Relaxed structures from a DFT study of an N dangling bond (backed by two Si) near the interface of Si3N4 on the polar faces of GaN

They can include metastable forms and reference structures, such as a clean host or a free molecule. Learned potentials proposed many of the starting structures, and made any amorphous part.

A reaction's end (Ga75H23N146Si50), relaxed in r2SCAN:
294
Lattice="11.4786 0 0 -0.4415 11.4701 0 -0.2932 -0.2245 23.9293" pbc="T T T"
H 7.251 10.292 0.022
N 10.161 1.233 0.443
N 0.033 6.63 0.547
N 9.184 4.406 0.688
N 1.687 0.432 0.837
N 6.995 1.966 0.793
N 3.839 2.715 0.841
N 0.762 3.568 0.838
N 6.134 4.981 0.768
N 2.17 8.856 0.827
N 10.541 9.634 0.78
N 4.303 11.093 0.783
N 3.06 5.777 0.861
N 8.306 7.355 0.929
N 5.268 8.078 0.891
N 7.42 10.402 1.011
Ga 8.739 2.5 1.252
Ga 10.136 7.84 1.349
Ga 9.235 10.972 1.314
Ga 6.532 0.273 1.443
Ga 0.405 1.679 1.357
Ga 5.694 3.171 1.407
Ga 10.95 4.875 1.422
Ga 4.754 6.262 1.414
Ga 1.786 7.028 1.363
Ga 0.844 10.182 1.381
Ga 3.373 0.902 1.453
Ga 2.584 4.088 1.464
Ga 7.847 5.56 1.464
Ga 3.92 9.337 1.487
Ga 7.001 8.613 1.56
N 0.36 1.739 3.333
N 8.801 2.503 3.268
N 10.97 4.83 3.341
N 1.696 7.085 3.348
N 10.11 7.843 3.31
N 9.225 10.935 3.293
N 6.54 0.194 3.396
N 3.478 0.945 3.401
N 5.66 3.258 3.366
N 2.574 4.001 3.405
N 7.88 5.547 3.382
N 4.82 6.314 3.383
N 3.915 9.359 3.405
N 0.819 10.119 3.356
N 7.007 8.609 3.463
Ga 1.686 0.447 3.982
Ga 10.095 1.234 3.988
Ga 7.018 1.993 3.958
Ga 3.906 2.733 4.021
Ga 0.807 3.506 3.996
Ga 9.215 4.264 3.984
Ga 6.107 5.027 4.02
Ga 3.029 5.804 3.981
Ga -0.047 6.599 4.016
Ga 8.356 7.332 4.019
Ga 2.127 8.857 4.014
Ga 10.534 9.643 3.971
Ga 7.462 10.424 4.004
Ga 4.35 11.152 4.047
Ga 5.234 8.079 4.056
N 7.016 1.982 5.928
N 9.222 4.269 5.935
N 3.03 5.8 5.944
N 10.532 9.64 5.93
N 1.695 0.45 5.953
N 10.098 1.218 5.952
N 3.912 2.74 5.968
N 0.816 3.505 5.951
N 6.124 5.028 5.961
N -0.06 6.575 5.963
N 8.35 7.338 5.959
N 5.235 8.089 5.989
N 2.139 8.865 5.96
N 7.463 10.408 5.955
N 4.354 11.15 5.988
Ga 6.568 0.202 6.592
Ga 3.46 0.96 6.601
Ga 0.385 1.724 6.616
Ga 8.771 2.487 6.587
Ga 5.681 3.239 6.587
Ga 2.585 4.017 6.593
Ga 10.987 4.781 6.595
Ga 7.893 5.546 6.568
Ga 4.791 6.293 6.599
Ga 1.719 7.077 6.592
Ga 10.11 7.871 6.602
Ga 7.011 8.62 6.576
Ga 3.901 9.363 6.606
Ga 0.815 10.138 6.604
Ga 9.224 10.907 6.609
N 3.471 0.96 8.549
N 8.767 2.492 8.542
N 5.678 3.232 8.538
N 2.591 4.01 8.548
N 11.003 4.777 8.548
N 7.892 5.557 8.507
N 4.798 6.28 8.546
N 1.725 7.075 8.534
N 7.006 8.621 8.52
N 3.899 9.346 8.544
N 6.56 0.185 8.552
N 0.398 1.713 8.587
N 10.118 7.895 8.553
N 0.825 10.125 8.567
N 9.225 10.906 8.571
Ga 9.217 4.293 9.14
Ga -0.045 6.589 9.143
Ga 8.343 7.349 9.123
Ga 5.242 8.075 9.138
Ga 1.734 0.42 9.229
Ga 10.094 1.225 9.2
Ga 6.998 1.97 9.18
Ga 3.909 2.741 9.205
Ga 0.853 3.496 9.237
Ga 6.138 5.01 9.159
Ga 3.022 5.789 9.198
Ga 2.141 8.846 9.218
Ga 7.454 10.392 9.187
Ga 4.332 11.13 9.164
Ga 10.557 9.674 9.278
N 8.351 7.375 11.039
N 10.061 1.249 11.15
N 6.987 1.949 11.146
N 9.209 4.331 11.072
N 6.152 4.977 11.111
N 3.013 5.789 11.146
N -0.054 6.619 11.066
N 5.254 8.037 11.074
N 4.298 11.076 11.099
N 1.779 0.372 11.174
N 3.908 2.743 11.16
N 0.86 3.486 11.223
N 2.153 8.812 11.175
N 7.439 10.391 11.158
N 10.564 9.74 11.31
Ga 6.482 0.146 11.716
Ga 8.744 2.561 11.702
Ga 10.982 4.845 11.664
Ga 7.877 5.625 11.721
Ga 4.804 6.244 11.705
Ga 10.1 7.895 11.731
Ga 7.002 8.586 11.702
Ga 3.936 9.271 11.742
Ga 3.506 0.944 11.835
Ga 0.403 1.596 11.814
Ga 5.669 3.209 11.774
Ga 1.682 7.037 11.822
Ga 2.618 4.033 11.918
Ga 9.135 10.998 11.871
Ga 0.942 10.097 11.998
H -0.212 3.066 13.05
H 10.576 2.854 13.204
H 0.379 1.039 13.296
H 3.724 1.099 13.422
N 6.088 0.001 13.548
N 8.76 2.983 13.584
N 10.763 5.224 13.612
N 8.058 5.815 13.642
N 5.015 6.103 13.602
N 9.99 7.85 13.632
N 6.972 8.31 13.598
N 1.39 7.13 13.744
N 4.051 8.679 13.742
N 2.951 4.276 13.801
N 8.994 0.013 13.943
N 5.566 3.124 13.863
H -0.041 4.58 14.049
N 1.56 9.819 13.958
H 6.548 3.354 14.067
Si 9.095 4.602 14.109
H 4.254 9.619 14.118
Si 8.394 7.453 14.152
Si 5.49 7.614 14.196
Si -0.234 6.859 14.272
Si 4.56 4.647 14.355
Si 2.375 8.341 14.482
H 9.302 10.997 14.487
Si 5.57 1.321 14.584
H 0.534 2.572 14.592
Si 6.934 11.161 14.625
Si 8.769 1.723 14.738
N 0.573 3.385 15.199
Si 0.878 10.604 15.246
N 7.21 1.352 15.319
Si 2.188 3.917 15.28
N 1.503 0.808 15.525
N 10.653 10.644 15.681
N 9.197 4.344 15.772
N 4.631 0.445 15.909
N 10.084 1.85 15.88
N 3.368 2.732 15.853
N 5.685 7.643 15.909
N 8.463 7.872 15.862
N 6.57 10.165 15.936
N -0.392 6.804 16.024
N 4.705 4.827 16.089
Si 10.609 3.467 16.185
N 2.797 8.048 16.171
Si -0.128 0.803 16.281
Si 3.004 1.174 16.292
H 9.063 5.136 16.388
N 1.954 5.269 16.402
Si 7.026 8.583 16.451
Si 9.797 7.595 16.906
Si 4.367 7.928 16.905
N 1.277 10.03 16.894
Si 5.257 10.861 16.926
Si 4.535 3.336 16.986
H 6.408 2.044 17.064
Si 3.45 5.394 17.208
Si 0.5 5.764 17.159
Si -0.372 10.201 17.301
N 4.239 9.574 17.542
N 11.067 4.22 17.623
Si 2.5 9.17 17.603
N 5.688 2.352 17.725
H 6.804 6.046 17.845
N 2.582 1.353 17.939
N -0.164 0.322 18.002
N 10.296 8.921 17.95
N 9.389 6.441 18.095
N 4.063 6.698 18.106
N 6.848 0.115 18.178
N 3.492 4 18.201
N 7.079 8.762 18.162
H 2.026 0.618 18.348
N 0.6 6.753 18.596
H 8.721 2.148 18.684
Si 7.92 5.993 18.802
Si 2.664 2.733 18.943
Si 7.365 10.357 18.887
N 9.637 2.21 19.122
Si 10.056 3.891 19.059
Si 5.911 1.271 19.156
N 8.35 4.428 19.342
N 2.1 8.853 19.34
Si 10.352 0.687 19.424
Si 10.561 6.516 19.379
N 8.971 10.674 19.513
Si 6.496 8.123 19.729
Si 10.104 9.299 19.654
Si 4.272 6.277 19.831
Si 1.601 7.271 19.949
N 4.971 -0.064 19.957
N 1.288 3.03 19.968
N 3.802 2.304 20.132
N 10.922 4.982 20.084
N 5.424 4.902 20.172
N 2.56 5.861 20.276
N 7.494 6.86 20.257
N 9.894 7.773 20.326
N 4.888 7.922 20.281
N 6.634 9.753 20.324
N 6.395 2.473 20.372
Si 7.111 4.038 20.442
N 2.136 0.32 20.514
Si 1.119 4.655 20.618
N -0.033 9.892 20.606
Si 1.713 10.066 20.589
Si 3.77 0.742 20.801
Si 4.891 3.368 20.761
Si 4.775 9.736 20.809
N 10.983 0.938 21.138
Si 1.124 1.6 21.058
H -0.392 10.706 21.121
Si 8.69 7.374 21.479
H 0.16 8.235 21.53
N 0.701 7.371 21.57
N 3.132 9.877 21.682
Si 7.255 10.098 21.922
N 8.358 0.289 22.151
N 7.362 4.301 22.179
N 0.771 4.832 22.327
N 8.201 8.75 22.327
N 4.516 3.638 22.42
N 9.543 6.029 22.37
N 5.525 10.148 22.409
H 7.559 0.826 22.51
N 4.074 0.939 22.477
Si 9.8 1.26 22.503
N 1.672 2.302 22.54
N 10.119 3.036 22.523
H 5.495 6.121 22.569
Si -0.165 6.239 22.655
Si 8.968 4.397 22.842
Si 5.786 4.723 22.948
Si 3.426 2.407 23.05
Si 0.379 3.354 23.047
Si 4.047 10.828 22.963
H 1.934 8.628 23.734
H 10.174 9.393 23.689
H 7.957 7.281 23.848
H 5.016 7.906 23.801

A reaction's end (Ga75H23N146Si50), relaxed in r2SCAN:
294
Lattice="11.4786 0 0 -0.4415 11.4701 0 -0.2932 -0.2245 23.9293" pbc="T T T"
H 7.248 10.303 0.022
N 10.16 1.231 0.446
N 0.033 6.628 0.545
N 9.183 4.403 0.686
N 1.686 0.433 0.841
N 6.993 1.966 0.798
N 3.838 2.714 0.838
N 0.762 3.565 0.837
N 6.132 4.98 0.763
N 2.167 8.857 0.83
N 10.539 9.635 0.782
N 4.302 11.091 0.782
N 3.057 5.776 0.864
N 8.304 7.355 0.926
N 5.264 8.079 0.892
N 7.418 10.404 1.012
Ga 8.738 2.498 1.251
Ga 10.135 7.839 1.346
Ga 9.233 10.972 1.317
Ga 6.528 0.273 1.446
Ga 0.403 1.679 1.36
Ga 5.691 3.171 1.407
Ga 10.95 4.874 1.419
Ga 4.752 6.261 1.412
Ga 1.784 7.029 1.364
Ga 0.842 10.183 1.385
Ga 3.372 0.902 1.455
Ga 2.583 4.086 1.464
Ga 7.845 5.56 1.458
Ga 3.917 9.338 1.492
Ga 6.999 8.614 1.556
N 0.357 1.743 3.337
N 8.797 2.506 3.269
N 10.969 4.833 3.339
N 10.108 7.848 3.308
N 9.222 10.939 3.296
N 6.533 0.198 3.4
N 3.474 0.95 3.406
N 5.654 3.262 3.368
N 2.571 4.004 3.407
N 7.876 5.55 3.379
N 4.815 6.318 3.382
N 1.694 7.091 3.351
N 3.91 9.366 3.411
N 0.817 10.125 3.36
N 7.003 8.613 3.46
Ga 1.682 0.452 3.988
Ga 10.093 1.239 3.99
Ga 7.013 1.998 3.957
Ga 3.901 2.736 4.029
Ga 0.804 3.511 3.998
Ga 9.212 4.269 3.981
Ga 6.103 5.031 4.019
Ga 3.025 5.808 3.983
Ga -0.051 6.603 4.015
Ga 8.353 7.336 4.013
Ga 2.122 8.863 4.02
Ga 10.533 9.647 3.973
Ga 7.457 10.429 4.002
Ga 5.23 8.084 4.054
Ga 4.344 11.159 4.055
N 7.008 1.991 5.928
N 9.218 4.278 5.932
N 3.023 5.807 5.948
N 10.533 9.649 5.933
N 1.689 0.46 5.963
N 10.095 1.227 5.955
N 3.902 2.746 5.981
N 0.811 3.512 5.955
N 6.117 5.035 5.96
N -0.064 6.584 5.962
N 8.346 7.347 5.954
N 5.228 8.098 5.988
N 2.131 8.878 5.969
N 7.456 10.416 5.954
N 4.343 11.163 6
Ga 6.563 0.212 6.594
Ga 3.447 0.969 6.624
Ga 0.382 1.734 6.626
Ga 8.763 2.496 6.582
Ga 5.675 3.247 6.592
Ga 2.577 4.027 6.604
Ga 10.982 4.79 6.592
Ga 7.887 5.556 6.561
Ga 4.786 6.302 6.598
Ga 1.714 7.089 6.593
Ga 10.106 7.88 6.6
Ga 7.006 8.626 6.572
Ga 3.896 9.372 6.608
Ga 0.811 10.154 6.622
Ga 9.219 10.912 6.603
N 8.757 2.503 8.532
N 5.668 3.241 8.545
N 10.997 4.792 8.545
N 7.884 5.57 8.497
N 4.791 6.293 8.544
N 1.719 7.095 8.535
N 10.114 7.908 8.549
N 7.001 8.629 8.514
N 3.895 9.359 8.548
N 6.554 0.198 8.555
N 3.448 0.973 8.585
N 0.392 1.73 8.601
N 2.577 4.024 8.566
N 0.821 10.154 8.596
N 9.22 10.909 8.559
Ga 9.207 4.304 9.127
Ga -0.051 6.604 9.14
Ga 8.339 7.358 9.12
Ga 5.24 8.087 9.138
Ga 10.081 1.229 9.184
Ga 6.995 1.982 9.191
Ga 3.902 2.761 9.22
Ga 6.133 5.023 9.155
Ga 3.017 5.809 9.198
Ga 2.138 8.864 9.225
Ga 7.452 10.398 9.179
Ga 4.327 11.142 9.162
Ga 1.708 0.446 9.29
Ga 0.833 3.515 9.252
Ga 10.549 9.684 9.284
N 9.2 4.345 11.05
N 8.352 7.382 11.034
N 10.05 1.242 11.113
N 6.148 4.994 11.101
N 3.012 5.817 11.142
N -0.054 6.639 11.059
N 5.254 8.055 11.073
N 7.446 10.39 11.14
N 4.293 11.09 11.101
N 6.991 1.961 11.158
N 3.902 2.774 11.187
N 2.153 8.84 11.182
N 1.732 0.436 11.291
N 0.828 3.524 11.258
N 10.562 9.75 11.318
Ga 6.499 0.144 11.709
Ga 8.774 2.568 11.695
Ga 10.96 4.872 11.657
Ga 7.876 5.63 11.715
Ga 4.807 6.262 11.704
Ga 10.097 7.903 11.734
Ga 7.007 8.593 11.704
Ga 3.528 0.971 11.803
Ga 5.685 3.235 11.794
Ga 1.678 7.06 11.819
Ga 3.941 9.283 11.756
Ga 0.325 1.705 11.859
Ga 2.604 4.082 11.929
Ga 9.13 11.005 11.873
Ga 0.933 10.104 12.017
H 4.107 1.143 13.438
H 0.012 1.452 13.374
H 2.346 2.227 13.422
N 6.124 -0.102 13.524
N 8.946 2.954 13.546
N 10.794 5.205 13.588
N 8.086 5.782 13.629
N 5.031 6.118 13.596
N 10.002 7.826 13.632
N 6.993 8.291 13.594
H 1.963 1.648 13.7
N 1.402 7.135 13.741
N 4.061 8.686 13.745
N 5.59 3.165 13.846
N 2.957 4.334 13.807
N 9.032 -0.015 13.927
H -0.016 4.539 14.006
N 1.571 9.822 13.966
H 6.556 3.393 14.103
Si 9.148 4.574 14.08
H 4.27 9.626 14.119
Si 8.405 7.423 14.15
Si 5.504 7.621 14.194
Si 4.572 4.665 14.349
Si -0.217 6.84 14.268
H 0.414 2.659 14.449
Si 5.515 1.262 14.476
Si 2.39 8.337 14.484
H 9.334 10.966 14.474
Si 6.964 11.154 14.614
Si 8.809 1.709 14.699
N 0.545 3.394 15.146
N 7.217 1.355 15.222
Si 2.173 3.911 15.263
Si 0.879 10.578 15.267
N 1.5 0.785 15.525
N 9.198 4.327 15.747
N 10.655 10.623 15.691
N 3.354 2.717 15.827
N 4.632 0.415 15.886
N 10.075 1.829 15.909
N 5.695 7.642 15.907
N 8.471 7.851 15.86
N 6.596 10.163 15.935
N -0.386 6.784 16.019
N 4.708 4.818 16.084
Si 10.603 3.451 16.172
N 2.806 8.035 16.171
Si -0.132 0.789 16.286
Si 3.014 1.156 16.284
H 9.041 5.116 16.36
N 1.951 5.246 16.403
Si 7.04 8.579 16.448
Si 9.805 7.577 16.903
Si 4.377 7.916 16.903
N 1.282 10.012 16.905
Si 5.266 10.851 16.909
H 6.393 2.015 17.029
Si 4.532 3.318 16.959
Si 3.451 5.377 17.203
Si 0.498 5.742 17.157
Si -0.369 10.186 17.313
N 4.25 9.562 17.539
N 11.068 4.197 17.613
Si 2.512 9.156 17.607
N 5.683 2.328 17.698
H 6.809 6.036 17.84
N 2.592 1.335 17.931
N -0.155 0.307 18.009
N 10.299 8.903 17.952
N 9.396 6.424 18.092
N 4.065 6.683 18.101
N 6.854 0.106 18.17
N 3.498 3.978 18.186
N 7.088 8.752 18.16
H 2.043 0.595 18.342
N 0.603 6.736 18.593
H 8.739 2.127 18.652
Si 7.925 5.981 18.797
Si 2.669 2.717 18.934
Si 7.369 10.348 18.882
Si 5.913 1.261 19.141
N 9.637 2.193 19.127
Si 10.059 3.874 19.053
N 8.353 4.415 19.336
N 2.107 8.837 19.342
Si 10.356 0.673 19.427
Si 10.564 6.5 19.377
N 8.975 10.659 19.513
Si 6.501 8.113 19.724
Si 10.107 9.284 19.654
Si 4.277 6.266 19.826
Si 1.605 7.255 19.945
N 4.975 -0.075 19.952
N 1.292 3.015 19.961
N 3.802 2.293 20.128
N 10.925 4.964 20.078
N 5.426 4.892 20.166
N 2.565 5.846 20.271
N 7.497 6.848 20.253
N 9.899 7.758 20.326
N 4.893 7.912 20.276
N 6.636 9.744 20.321
N 6.394 2.464 20.357
Si 7.113 4.025 20.435
N 2.14 0.308 20.512
Si 1.122 4.641 20.612
N -0.029 9.878 20.605
Si 1.717 10.053 20.588
Si 3.774 0.732 20.797
Si 4.892 3.358 20.753
Si 4.779 9.728 20.805
N 10.987 0.926 21.14
Si 1.128 1.588 21.055
H -0.388 10.692 21.121
Si 8.692 7.361 21.476
H 0.167 8.224 21.527
N 0.706 7.358 21.567
N 3.137 9.867 21.681
Si 7.258 10.086 21.919
N 8.362 0.277 22.152
N 7.363 4.288 22.174
N 0.773 4.821 22.323
N 8.203 8.738 22.324
N 4.518 3.629 22.414
N 9.546 6.017 22.367
N 5.529 10.139 22.408
H 7.562 0.815 22.508
N 4.077 0.932 22.474
Si 9.802 1.252 22.502
N 1.674 2.293 22.538
N 10.12 3.026 22.523
H 5.498 6.114 22.562
Si -0.163 6.23 22.651
Si 8.968 4.388 22.838
Si 5.787 4.715 22.942
Si 3.428 2.4 23.046
Si 0.38 3.345 23.044
Si 4.05 10.821 22.961
H 1.932 8.63 23.738
H 10.175 9.396 23.69
H 7.957 7.285 23.845
H 5.009 7.91 23.802

A reaction's end (Ga75H23N146Si50), relaxed in HSE06:
294
Lattice="11.4786 0 0 -0.4415 11.4701 0 -0.2932 -0.2245 23.9293" pbc="T T T"
H 7.255 10.287 0.023
N 10.163 1.232 0.444
N 0.03 6.63 0.54
N 9.184 4.406 0.684
N 6.997 1.964 0.812
N 3.84 2.715 0.837
N 0.763 3.568 0.834
N 6.134 4.981 0.764
N 2.169 8.856 0.833
N 10.541 9.635 0.789
N 4.305 11.089 0.776
N 1.688 0.432 0.857
N 3.059 5.776 0.881
N 8.308 7.356 0.931
N 5.27 8.077 0.898
N 7.421 10.399 1.01
Ga 8.742 2.5 1.253
Ga 9.235 10.971 1.318
Ga 6.534 0.269 1.445
Ga 0.406 1.681 1.358
Ga 5.694 3.172 1.407
Ga 10.952 4.875 1.416
Ga 4.756 6.26 1.418
Ga 1.783 7.028 1.364
Ga 10.137 7.839 1.353
Ga 0.844 10.181 1.391
Ga 3.378 0.901 1.451
Ga 2.584 4.084 1.465
Ga 7.848 5.561 1.46
Ga 3.92 9.336 1.49
Ga 7.003 8.612 1.565
N 0.359 1.739 3.335
N 8.803 2.503 3.27
N 10.971 4.829 3.337
N 10.11 7.842 3.314
N 9.225 10.935 3.297
N 6.54 0.191 3.398
N 3.482 0.944 3.401
N 5.66 3.258 3.367
N 2.573 3.998 3.406
N 7.881 5.546 3.38
N 4.821 6.312 3.386
N 1.694 7.084 3.35
N 3.916 9.358 3.408
N 0.819 10.118 3.363
N 7.009 8.608 3.467
Ga 1.687 0.447 3.979
Ga 10.096 1.234 3.99
Ga 7.018 1.992 3.954
Ga 3.907 2.731 4.021
Ga 0.806 3.506 3.996
Ga 9.216 4.264 3.983
Ga 6.108 5.026 4.021
Ga 3.029 5.802 3.978
Ga -0.048 6.596 4.018
Ga 8.357 7.329 4.021
Ga 2.128 8.855 4.017
Ga 10.534 9.642 3.975
Ga 7.462 10.423 4.007
Ga 4.351 11.151 4.049
Ga 5.235 8.078 4.058
N 7.016 1.98 5.928
N 9.222 4.268 5.936
N 3.03 5.798 5.943
N 10.531 9.638 5.933
N 1.696 0.449 5.953
N 10.098 1.217 5.954
N 3.912 2.738 5.968
N 0.815 3.504 5.951
N 6.125 5.027 5.962
N -0.06 6.574 5.964
N 8.35 7.336 5.962
N 5.235 8.087 5.992
N 2.139 8.863 5.963
N 7.463 10.406 5.959
N 4.354 11.148 5.99
Ga 6.569 0.201 6.593
Ga 3.461 0.958 6.602
Ga 0.386 1.723 6.615
Ga 8.77 2.486 6.587
Ga 5.682 3.237 6.587
Ga 2.586 4.016 6.591
Ga 10.987 4.78 6.595
Ga 7.893 5.545 6.57
Ga 4.791 6.291 6.599
Ga 1.719 7.075 6.593
Ga 10.11 7.869 6.604
Ga 7.012 8.618 6.578
Ga 3.902 9.362 6.607
Ga 0.816 10.137 6.603
Ga 9.224 10.905 6.611
N 3.472 0.957 8.55
N 8.768 2.49 8.542
N 5.679 3.23 8.538
N 2.592 4.009 8.547
N 11.002 4.776 8.549
N 7.892 5.555 8.509
N 4.797 6.278 8.547
N 1.724 7.072 8.535
N 7.005 8.62 8.523
N 3.9 9.344 8.546
N 6.561 0.184 8.554
N 0.398 1.712 8.586
N 10.117 7.892 8.554
N 0.824 10.123 8.566
N 9.224 10.904 8.574
Ga 9.217 4.29 9.141
Ga -0.046 6.587 9.144
Ga 8.342 7.346 9.124
Ga 5.242 8.072 9.139
Ga 1.734 0.417 9.226
Ga 10.095 1.223 9.199
Ga 6.998 1.968 9.18
Ga 3.909 2.739 9.204
Ga 0.853 3.496 9.234
Ga 6.137 5.007 9.159
Ga 3.022 5.787 9.199
Ga 2.141 8.844 9.216
Ga 7.453 10.39 9.19
Ga 4.333 11.128 9.166
Ga 10.557 9.671 9.278
N 8.349 7.372 11.04
N 10.063 1.247 11.15
N 6.988 1.948 11.146
N 9.209 4.328 11.073
N 6.151 4.972 11.112
N 3.013 5.789 11.147
N -0.056 6.616 11.067
N 5.254 8.033 11.076
N 4.301 11.07 11.101
N 1.777 0.369 11.169
N 3.909 2.741 11.159
N 0.861 3.488 11.219
N 2.152 8.81 11.175
N 7.439 10.388 11.162
N 10.563 9.737 11.31
Ga 6.483 0.146 11.72
Ga 8.746 2.559 11.704
Ga 10.981 4.843 11.663
Ga 7.877 5.621 11.721
Ga 4.805 6.239 11.707
Ga 10.097 7.891 11.733
Ga 7.001 8.582 11.705
Ga 3.935 9.265 11.74
Ga 3.506 0.939 11.83
Ga 0.408 1.601 11.803
Ga 5.668 3.205 11.773
Ga 1.68 7.036 11.822
Ga 2.619 4.032 11.916
Ga 9.137 10.996 11.866
Ga 0.941 10.095 11.994
H -0.204 3.077 13.058
H 10.582 2.863 13.2
H 0.404 1.072 13.299
H 3.707 1.091 13.42
N 6.094 0.021 13.554
N 8.764 2.981 13.584
N 10.765 5.221 13.612
N 8.061 5.808 13.641
N 5.018 6.092 13.605
N 9.984 7.842 13.632
N 6.969 8.299 13.601
N 1.383 7.135 13.744
N 4.048 8.671 13.741
N 2.949 4.277 13.802
N 5.563 3.118 13.872
N 8.994 0.021 13.951
N 1.558 9.819 13.959
H 6.543 3.352 14.073
H -0.044 4.577 14.053
Si 9.103 4.598 14.105
H 4.254 9.606 14.12
Si 8.39 7.443 14.154
Si 5.486 7.605 14.196
Si -0.239 6.856 14.271
Si 4.554 4.64 14.36
Si 2.371 8.341 14.482
H 9.3 11.007 14.495
Si 5.582 1.332 14.596
H 0.539 2.57 14.598
Si 6.935 11.174 14.632
Si 8.776 1.727 14.743
N 0.578 3.385 15.2
Si 0.882 10.605 15.248
N 7.218 1.357 15.33
Si 2.19 3.924 15.284
N 1.508 0.809 15.53
N 10.659 10.65 15.68
N 9.203 4.34 15.766
N 4.636 0.458 15.91
N 10.094 1.853 15.88
N 3.367 2.739 15.853
N 5.682 7.644 15.908
N 8.459 7.868 15.863
N 6.569 10.168 15.935
N -0.399 6.8 16.022
N 4.695 4.829 16.093
Si 10.614 3.469 16.181
N 2.797 8.049 16.172
Si -0.119 0.806 16.283
Si 3.009 1.18 16.293
H 9.066 5.128 16.384
N 1.948 5.27 16.408
Si 7.023 8.585 16.445
Si 9.796 7.592 16.905
Si 4.367 7.932 16.903
N 1.277 10.03 16.892
Si 5.258 10.867 16.925
Si 4.527 3.339 16.99
H 6.396 2.037 17.066
Si 3.442 5.397 17.21
Si 0.488 5.764 17.159
Si -0.372 10.203 17.299
N 4.235 9.578 17.531
N 11.062 4.226 17.62
Si 2.5 9.169 17.597
N 5.676 2.348 17.723
H 6.804 6.055 17.849
N 2.58 1.361 17.937
N 10.294 8.921 17.943
N -0.162 0.322 18.001
N 9.393 6.439 18.095
N 4.059 6.702 18.105
N 6.835 0.119 18.178
N 3.493 4.006 18.208
N 7.075 8.768 18.158
H 2.026 0.625 18.345
N 0.596 6.756 18.592
H 8.714 2.159 18.728
Si 7.923 5.998 18.804
Si 2.67 2.734 18.947
Si 7.359 10.362 18.88
N 9.647 2.218 19.12
Si 10.058 3.899 19.055
Si 5.895 1.278 19.156
N 8.352 4.433 19.344
N 2.103 8.852 19.333
Si 10.356 0.691 19.423
Si 10.562 6.521 19.38
N 8.969 10.679 19.502
Si 10.101 9.304 19.642
Si 6.496 8.127 19.723
Si 4.271 6.281 19.826
Si 1.598 7.272 19.939
N 4.973 -0.065 19.956
N 1.297 3.036 19.971
N 3.813 2.295 20.126
N 10.927 4.987 20.081
N 5.422 4.907 20.18
N 2.558 5.866 20.271
N 7.492 6.863 20.255
N 9.889 7.781 20.322
N 4.889 7.928 20.274
N 6.634 9.756 20.319
N 6.395 2.484 20.364
Si 7.106 4.051 20.441
N 2.135 0.323 20.507
Si 1.122 4.664 20.615
N -0.031 9.896 20.588
Si 1.714 10.067 20.575
Si 3.768 0.733 20.803
Si 4.894 3.366 20.76
Si 4.778 9.743 20.802
N 10.987 0.938 21.138
Si 1.128 1.605 21.055
H -0.387 10.709 21.103
Si 8.686 7.376 21.473
H 0.144 8.225 21.501
N 0.69 7.366 21.55
N 3.136 9.89 21.668
Si 7.258 10.096 21.915
N 8.367 0.283 22.154
N 7.362 4.303 22.176
N 0.77 4.832 22.323
N 8.194 8.746 22.324
N 4.517 3.632 22.417
N 9.541 6.029 22.363
N 5.527 10.15 22.4
H 7.566 0.825 22.495
N 4.071 0.938 22.477
Si 9.806 1.258 22.507
N 1.674 2.305 22.538
N 10.121 3.034 22.525
H 5.488 6.116 22.567
Si -0.172 6.236 22.645
Si 8.968 4.397 22.839
Si 5.786 4.72 22.943
Si 3.426 2.406 23.046
Si 0.378 3.354 23.042
Si 4.051 10.829 22.956
H 1.931 8.632 23.743
H 10.177 9.393 23.7
H 5.019 7.904 23.81
H 7.964 7.288 23.851
